Relaxed structures: Cd(0001) on YF3(010) (β-YF3 structure)

The metal film is strained to fit the substrate, and the learned potential PET-MAD placed it. DFT then relaxed the substrate's upper half and the film's two nearest planes, with the rest of the film rigid.

The substrate's slab alone (72 F and 24 Y atoms), relaxed in r2SCAN+rVV10:
96
Lattice="4.3468 6.3644 0 -8.6937 6.3644 0 0 0 35.3859" pbc="T T F"
F -0.607 1.011 5.5
F -1.57 4.194 5.5
F 2.777 4.194 5.5
F -4.954 7.376 5.5
F -0.607 7.376 5.5
F -1.57 10.558 5.5
F -3.895 3.318 6.714
F 0.452 3.318 6.714
F -6.976 6.5 6.714
F -2.629 6.5 6.714
F 1.718 6.5 6.714
F -3.895 9.683 6.714
Y -1.827 2.38 6.757
Y -4.697 5.563 6.757
Y -0.35 5.563 6.757
Y -6.174 8.745 6.757
Y -1.827 8.745 6.757
Y -4.697 11.927 6.757
F -0.559 1.054 8.074
F -1.617 4.236 8.074
F 2.73 4.236 8.074
F -4.906 7.418 8.074
F -0.559 7.418 8.074
F -1.617 10.6 8.074
F -2.703 2.139 8.891
F -3.82 5.321 8.892
F 0.527 5.321 8.892
F -7.05 8.503 8.891
F -2.703 8.503 8.891
F -3.82 11.685 8.892
Y 0.281 0.831 10.19
F -0.378 3.042 10.198
Y -2.457 4.013 10.191
Y 1.89 4.013 10.191
F -6.144 6.225 10.197
F -1.797 6.225 10.197
F 2.55 6.225 10.197
Y -4.066 7.196 10.19
Y 0.281 7.196 10.19
F -4.725 9.407 10.198
F -0.378 9.407 10.198
Y -2.457 10.378 10.191
F -2.687 2.126 11.468
F -3.833 5.308 11.468
F 0.514 5.308 11.468
F -7.034 8.49 11.468
F -2.687 8.49 11.468
F -3.833 11.672 11.468
F -0.514 1.056 12.332
F -1.66 4.239 12.332
F 2.687 4.238 12.332
F -4.861 7.421 12.332
F -0.514 7.421 12.332
F -1.66 10.603 12.332
Y -1.892 2.349 13.607
F -3.97 3.32 13.6
F 0.376 3.32 13.6
Y -4.63 5.531 13.607
Y -0.283 5.531 13.607
F -6.898 6.502 13.6
F -2.551 6.502 13.6
F 1.796 6.502 13.6
Y -6.239 8.713 13.607
Y -1.892 8.713 13.607
F -3.971 9.684 13.6
Y -4.63 11.895 13.607
F -0.529 1.04 14.906
F -1.647 4.222 14.906
F 2.7 4.222 14.906
F -4.876 7.404 14.906
F -0.53 7.404 14.906
F -1.647 10.586 14.906
F -2.733 2.123 15.72
F -3.791 5.306 15.72
F 0.556 5.306 15.72
F -7.08 8.488 15.72
F -2.733 8.488 15.72
F -3.791 11.67 15.72
Y 0.347 0.795 17.037
Y -2.524 3.978 17.036
Y 1.823 3.978 17.036
Y -4 7.16 17.037
Y 0.347 7.16 17.037
Y -2.524 10.342 17.036
F -0.456 3.04 17.08
F -6.068 6.222 17.08
F -1.721 6.222 17.08
F 2.625 6.222 17.08
F -4.803 9.405 17.08
F -0.456 9.405 17.08
F -2.781 2.165 18.293
F -3.743 5.347 18.293
F 0.603 5.347 18.293
F -7.128 8.529 18.293
F -2.781 8.529 18.293
F -3.743 11.711 18.293

The strained film alone (44 Cd atoms), relaxed in r2SCAN+rVV10:
44
Lattice="4.3468 6.3644 0 -8.6937 6.3644 0 0 0 35.3859" pbc="T T F"
Cd 0.156 1.319 20.548
Cd -2.61 2.476 20.548
Cd -0.239 4.212 20.548
Cd -3.005 5.369 20.548
Cd 2.132 5.948 20.548
Cd -5.771 6.526 20.548
Cd -0.634 7.105 20.548
Cd -3.4 8.262 20.548
Cd -6.167 9.419 20.548
Cd -1.029 9.998 20.548
Cd -3.796 11.155 20.548
Cd -0.885 2.709 23.387
Cd -3.651 3.866 23.387
Cd 1.486 4.445 23.387
Cd -6.417 5.024 23.387
Cd -1.28 5.602 23.387
Cd 3.857 6.181 23.387
Cd -4.046 6.759 23.387
Cd 1.091 7.338 23.387
Cd -6.813 7.916 23.387
Cd -1.675 8.495 23.387
Cd -4.442 9.652 23.387
Cd 0.16 1.335 26.134
Cd -2.606 2.492 26.134
Cd -0.235 4.228 26.134
Cd -3.001 5.385 26.134
Cd 2.136 5.964 26.134
Cd -5.768 6.542 26.134
Cd -0.63 7.121 26.134
Cd -3.397 8.278 26.134
Cd -6.163 9.435 26.134
Cd -1.026 10.014 26.134
Cd -3.792 11.171 26.134
Cd -0.894 2.685 28.919
Cd -3.66 3.842 28.919
Cd 1.477 4.421 28.919
Cd -6.426 4.999 28.919
Cd -1.289 5.578 28.919
Cd 3.848 6.157 28.919
Cd -4.055 6.735 28.919
Cd 1.082 7.314 28.919
Cd -6.821 7.892 28.919
Cd -1.684 8.471 28.919
Cd -4.45 9.628 28.919
